Relaxed crystal structures

Sc2Zn (Pnma), relaxed in r2SCAN:
{"group": "Pnma", "cell": {"a": 6.232, "b": 4.696, "c": 8.38}, "sites": [["Sc", "4c", 0.0178, 0.25, 0.2004], ["Sc", "4c", 0.1778, 0.25, 0.5746], ["Zn", "4c", 0.2297, 0.25, 0.9012]]}

Ir2Si (Pnma), relaxed in PBEsol:
{"group": "Pnma", "cell": {"a": 5.255, "b": 3.984, "c": 7.646}, "sites": [["Ir", "4c", 0.024, 0.25, 0.2017], ["Ir", "4c", 0.1604, 0.25, 0.5737], ["Si", "4c", 0.2035, 0.25, 0.8992]]}
